Relaxed surfaces of Ag2HgSnTe3S (Cm)

Miller indices refer to the conventional cell with roughly a = 8.9 Å, b = 9.1 Å, c = 7.7 Å, beta = 124.5°. A slab's termination, or an adsorbate's site, needn't be the most stable one. Unless it was free, the lattice is the bulk crystal's, which may come from another functional.

A (010) slab (6 Ag, 3 Hg, 3 S, 3 Sn and 9 Te atoms), relaxed in r2SCAN+rVV10:
24
Lattice="7.5555 0 0 -2.6962 7.1006 0 0 0 27.5727" pbc="T T F"
Te 2.803 0.86 6.895
Ag 0.548 0.591 8.156
Te 1.603 4.237 8.931
Sn 1.233 7.045 9.155
S 6.147 0.986 9.433
Hg -0.798 3.586 9.957
Ag 4.754 6.99 11.236
Te 2.55 0.629 11.477
Ag 1.951 3.374 11.564
Te 4.72 4.257 11.622
Te 6.623 0.768 13.786
Sn -1.242 3.528 13.786
S 1.099 4.252 13.786
Hg 1.264 7 13.786
Ag 1.951 3.374 16.009
Te 4.72 4.257 15.951
Te 2.55 0.629 16.096
Ag 4.754 6.99 16.336
Hg -0.798 3.586 17.616
S 6.147 0.986 18.14
Sn 1.233 7.045 18.418
Te 1.603 4.237 18.642
Ag 0.548 0.591 19.417
Te 2.803 0.86 20.678

A (110) slab (12 Ag, 6 Hg, 6 S, 6 Sn and 18 Te atoms), relaxed in r2SCAN+rVV10 with the first 22 atoms held:
48
Lattice="7.5555 0 0 -2.6962 11.3348 0 0 0 31.0041" pbc="T T F"
Te -0.87 3.984 12.099
Te 1.56 9.651 12.099
Hg 4.035 3.473 12.735
Hg -1.091 9.14 12.735
Te 0.126 0.004 13.588
Te 2.555 5.672 13.588
Ag -0.082 5.319 14.393
Ag 2.348 10.987 14.393
S 3.889 1.799 14.817
S -1.237 7.467 14.817
Sn 1.635 1.261 15.486
Sn 4.065 6.929 15.486
Te 0.126 3.385 16.306
Te 2.555 9.053 16.306
Ag 5.044 2.675 16.823
Ag -0.082 8.342 16.823
Te 4.256 5.203 17.633
Te -0.87 10.87 17.633
Hg 1.606 4.692 18.269
Hg 4.035 10.359 18.269
Te 5.252 1.223 19.123
Te 0.126 6.891 19.123
Te 0.256 10.518 7.439
Te 5.254 4.848 7.709
Hg 5.971 2.438 8.446
Ag -1.859 9.926 8.939
S 1.251 6.385 9.123
Ag 2.902 4.568 9.179
S 6.434 0.29 9.351
Sn 1.276 11.202 9.805
Sn -0.901 5.82 9.974
Te 2.677 2.235 10.595
Te 4.998 7.947 10.641
Ag 2.365 7.077 11.23
Ag 0.075 1.488 11.262
Ag 5.089 6.322 20.101
Ag 2.717 0.559 20.153
S 1.572 2.834 20.231
S 3.901 8.565 20.271
Sn 6.804 2.703 20.982
Sn 1.723 7.83 21.187
Ag 2.757 4.372 21.699
Ag 4.699 10.25 21.788
Te -0.029 9.909 22.08
Te 5.397 4.681 22.228
Hg 4.743 0.059 22.782
Te 7.119 1.09 23.337
Te 2.01 6.382 23.398

A (11-1) slab (6 Ag, 3 Hg, 3 S, 3 Sn and 9 Te atoms), relaxed in r2SCAN+rVV10 with the first 10 atoms held:
24
Lattice="6.1663 0 0 3.0259 6.9665 0 0 0 29.7147" pbc="T T F"
Te 2.848 0.226 11.481
Ag 1.309 2.169 12.717
Te 3.005 4.267 13.121
Hg 7.388 6.34 13.642
S 5.957 1.346 14.49
Ag 4.697 3.375 15.139
Te 5.95 5.666 15.93
Sn 1.173 0.749 16.373
Te 2.684 2.975 16.998
Ag 7.312 4.918 18.234
Te 3.226 1.538 6.777
Ag 4.567 6.794 7.845
Hg 1.757 2.949 8.513
S 2.869 5.528 8.97
Ag 4.364 0.591 9.105
Te 5.907 2.722 10.366
Sn 4.343 4.985 10.82
Te 6.067 0.023 18.681
Hg 4.172 2.039 19.207
S 5.505 4.355 19.946
Sn 7.649 3.819 20.987
Ag 4.449 6.467 20.981
Te 3.364 1.252 21.781
Te 8.251 6.162 22.48

A (11-1) slab (12 Ag, 6 Hg, 6 S, 6 Sn and 18 Te atoms), relaxed in r2SCAN+rVV10 with the first 24 atoms held:
48
Lattice="7.5953 0 0 2.6821 11.3116 0 0 0 30.9511" pbc="T T F"
Ag 7.649 5.319 11.792
Ag 5.193 10.974 11.792
Te 2.654 4.599 12.196
Te 7.793 10.255 12.196
Hg 6.302 1.406 12.717
Hg 3.845 7.061 12.717
S 1.152 0.728 13.564
S 6.29 6.384 13.564
Ag 2.511 2.692 14.213
Ag 7.649 8.348 14.213
Te 5.111 2.456 15.004
Te 2.654 8.112 15.004
Sn 6.293 4.878 15.448
Sn 3.837 10.534 15.448
Te 1.341 4.379 16.072
Te 6.48 10.035 16.072
Ag 4.967 0.908 17.309
Ag 2.511 6.564 17.309
Te 7.568 0.188 17.713
Te 5.111 5.844 17.713
Hg 1.163 2.651 18.234
Hg 6.302 8.307 18.234
S 3.608 1.973 19.081
S 8.747 7.629 19.081
S 3.882 5.059 7.853
S 8.966 10.298 7.918
Hg 4.266 0.084 8.534
Ag 7.103 1.049 8.938
Ag 5.251 6.725 9.01
Te 7.915 6.578 9.226
Te 2.233 1.428 9.472
Sn 3.763 3.813 9.794
Sn 8.984 8.909 10.033
Te 6.405 3.094 10.519
Te 4.128 8.736 10.5
Ag 4.626 4.104 19.843
Ag 2.317 9.684 19.854
Te 7.404 3.829 20.409
Te 5.06 9.467 20.451
Sn 8.896 6.088 20.987
Sn 3.616 0.585 21.12
Te 6.399 0.346 21.644
Te 3.683 5.332 22.063
Ag 5.414 7.385 22.094
Ag 1.024 2.395 22.253
Hg 8.446 9.319 22.695
Te 7.718 6.898 23.45
Te 2.81 1.123 23.65

A (110) slab (12 Ag, 6 Hg, 6 S, 6 Sn and 18 Te atoms), relaxed in r2SCAN+rVV10 with the first 22 atoms held:
48
Lattice="6.1663 0 0 0.2121 13.8886 0 0 0 31.0041" pbc="T T F"
Ag 1.884 6.295 11.924
Ag 5.073 13.24 11.924
Te 6.037 4.575 12.735
Te 3.06 11.519 12.735
Hg 1.385 2.34 13.371
Hg 4.574 9.285 13.371
Te 6.113 0.114 14.224
Te 3.136 7.058 14.224
Ag 4.499 4.773 15.029
Ag 1.522 11.717 15.029
S 2.98 2.865 15.453
S 6.169 9.81 15.453
Sn 4.363 1.006 16.122
Sn 1.386 7.95 16.122
Te 6.195 5.726 16.942
Te 3.218 12.67 16.942
Ag 1.72 3.582 17.459
Ag 4.91 10.526 17.459
Te 5.873 1.862 18.269
Te 2.896 8.806 18.269
Hg 4.41 6.571 18.905
Hg 1.433 13.515 18.905
Te 3.442 0.704 7.126
Te 5.51 2.65 8.077
Te 2.95 9.964 8.275
Hg 4.365 12.349 8.423
Ag 1.405 0.99 9.019
Hg 1.278 4.544 8.965
Ag 4.205 8.068 9.711
S 0.313 12.744 9.91
S 3.375 5.722 9.964
Sn 4.551 3.641 10.543
Sn 1.539 10.734 10.528
Te 2.992 1.472 11.287
Te 0.173 8.456 11.307
Te 6.254 11.209 19.816
Te 2.892 4.379 19.898
S 3.187 0.313 20.641
S 6.249 7.113 20.79
Ag 4.624 2.469 20.866
Ag 1.749 9.095 20.883
Sn 4.523 12.317 21.705
Ag 4.653 8.54 21.837
Sn 0.955 5.038 21.88
Ag 1.43 0.708 22.175
Te 3.078 10.315 22.97
Te 5.931 2.526 23.229
Te 5.875 13.518 23.832

A (110) slab (16 Ag, 8 Hg, 8 S, 8 Sn and 24 Te atoms), relaxed in r2SCAN+rVV10 with the first 22 atoms held:
64
Lattice="7.5555 0 0 -2.6962 11.3348 0 0 0 36.5388" pbc="T T F"
S 3.889 1.799 14.817
S -1.237 7.467 14.817
Sn 1.635 1.261 15.486
Sn 4.065 6.929 15.486
Te 0.126 3.385 16.306
Te 2.555 9.053 16.306
Ag 5.044 2.675 16.823
Ag -0.082 8.342 16.823
Te 4.256 5.203 17.633
Te -0.87 10.87 17.633
Hg 1.606 4.692 18.269
Hg 4.035 10.359 18.269
Te 5.252 1.223 19.123
Te 0.126 6.891 19.123
Ag 2.614 0.871 19.928
Ag 5.044 6.539 19.928
S 1.459 3.019 20.351
S 3.889 8.686 20.351
Sn 6.761 2.481 21.021
Sn 1.635 8.148 21.021
Te 5.252 4.604 21.84
Te 0.126 10.272 21.84
Te 0.276 10.535 7.379
Te 5.237 4.832 7.624
Hg 5.944 2.424 8.383
Ag -1.858 9.95 8.851
S 1.233 6.345 8.976
Ag 2.894 4.54 9.102
S 6.423 0.276 9.29
Sn 1.274 11.169 9.771
Sn -0.912 5.824 9.877
Te 2.688 2.218 10.537
Te 5.013 7.971 10.554
Ag 2.385 7.084 11.031
Ag 0.058 1.547 11.142
Te -0.879 4.016 12.007
Te 1.51 9.573 12.041
Hg 3.977 3.442 12.704
Hg -1.176 9.14 12.735
Te 0.104 0.099 13.498
Te 2.585 5.761 13.455
Ag 2.332 10.957 14.331
Ag -0.018 5.319 14.36
Ag 2.593 3.85 22.43
Ag 5.05 9.499 22.415
Te 6.961 0.73 23.203
Te 1.894 6.45 23.227
Hg 4.241 0.438 23.777
Hg -0.77 5.909 23.813
Te 5.222 8.04 24.731
Te 2.748 2.538 24.866
Ag 2.597 7.605 25.738
Ag 0.128 1.73 25.762
S -0.863 4.07 25.817
S 1.43 9.852 25.773
Sn 4.392 4.013 26.644
Sn -0.693 9.051 26.735
Ag 5.007 0.213 27.248
Ag 0.342 5.595 27.274
Te -2.451 11.096 27.696
Te 2.953 5.982 27.875
Hg 2.344 1.241 28.353
Te 4.701 2.31 28.927
Te -0.373 7.63 28.967

A (11-1) slab (8 Ag, 4 Hg, 4 S, 4 Sn and 12 Te atoms), relaxed in r2SCAN+rVV10 with the first 10 atoms held:
32
Lattice="6.1663 0 0 3.0259 6.9665 0 0 0 35.2317" pbc="T T F"
S 5.957 1.346 14.49
Ag 4.697 3.375 15.139
Te 5.95 5.666 15.93
Sn 1.173 0.749 16.373
Te 2.684 2.975 16.998
Ag 7.312 4.918 18.234
Te 5.983 0.05 18.638
Hg 4.198 2.123 19.159
S 5.794 4.096 20.007
Ag 4.534 6.125 20.656
Te 3.164 1.518 6.69
Ag 4.54 6.785 7.827
Hg 1.751 2.982 8.435
Ag 4.304 0.506 8.981
S 2.861 5.507 8.968
Te 5.816 2.71 10.2
Sn 4.318 4.978 10.847
Te 2.885 0.204 11.422
Ag 1.109 2.115 12.483
Te 2.938 4.116 13.078
Hg 7.421 6.301 13.611
Te 2.802 1.433 21.498
Sn 7.187 3.514 21.922
Te 2.537 5.739 22.653
Ag 4.001 0.716 23.923
Te 5.905 2.728 24.228
Hg 4.009 4.715 24.822
S 2.258 0.092 25.613
Ag 1.213 2.241 26.573
Sn 7.458 6.545 26.61
Te 3.168 3.967 27.389
Te 5.038 1.929 28.087

A (11-1) slab (16 Ag, 8 Hg, 8 S, 8 Sn and 24 Te atoms), relaxed in r2SCAN+rVV10 with the first 22 atoms held:
64
Lattice="7.5953 0 0 2.6821 11.3116 0 0 0 36.4682" pbc="T T F"
Te 5.111 2.456 15.004
Te 2.654 8.112 15.004
Sn 6.293 4.878 15.448
Sn 3.837 10.534 15.448
Te 1.341 4.379 16.072
Te 6.48 10.035 16.072
Ag 4.967 0.908 17.309
Ag 2.511 6.564 17.309
Te 7.568 0.188 17.713
Te 5.111 5.844 17.713
Hg 1.163 2.651 18.234
Hg 6.302 8.307 18.234
S 3.608 1.973 19.081
S 8.747 7.629 19.081
Ag 4.967 3.937 19.731
Ag 2.511 9.593 19.731
Te 7.568 3.701 20.521
Te 5.111 9.357 20.521
Sn 3.611 0.467 20.965
Sn 8.75 6.123 20.965
Te 3.798 5.624 21.589
Te 8.937 11.28 21.589
S 9.157 10.479 7.919
S 4.059 5.192 7.957
Hg 4.4 0.233 8.411
Te 8.015 6.721 8.782
Ag 7.127 1.181 9.133
Te 2.302 1.64 9.109
Ag 5.371 6.89 9.164
Sn 3.85 3.914 9.87
Sn 9.081 8.924 9.908
Te 4.164 8.831 10.622
Te 6.419 3.16 10.747
Ag 7.543 5.756 11.304
Ag 2.429 0.068 11.401
Te 7.634 10.204 11.954
Te 2.46 4.717 12.122
Hg 6.335 1.198 12.78
Hg 3.951 7.006 12.755
S 1.225 0.735 13.525
S 6.388 6.362 13.494
Ag 2.543 2.782 14.099
Ag 7.665 8.432 14.105
Ag 7.377 2.185 22.896
Ag 4.926 7.848 22.904
Te 2.387 1.386 23.277
Te 7.543 7.037 23.3
Hg 3.615 3.851 23.754
Hg 8.694 9.533 23.756
S 6.035 3.2 24.722
S 3.675 8.922 24.783
Ag 7.125 5.308 25.467
Ag 4.852 10.989 25.519
Te 2.327 5.085 25.958
Te 7.571 10.66 26.04
Sn 3.83 7.319 26.608
Sn 6.078 1.786 26.738
Te 1.266 1.632 27.282
Te 6.197 6.53 27.699
Ag 7.929 8.582 27.7
Ag 3.533 3.657 27.813
Hg 3.359 10.573 28.303
Te 2.648 8.146 29.063
Te 5.189 2.259 29.254
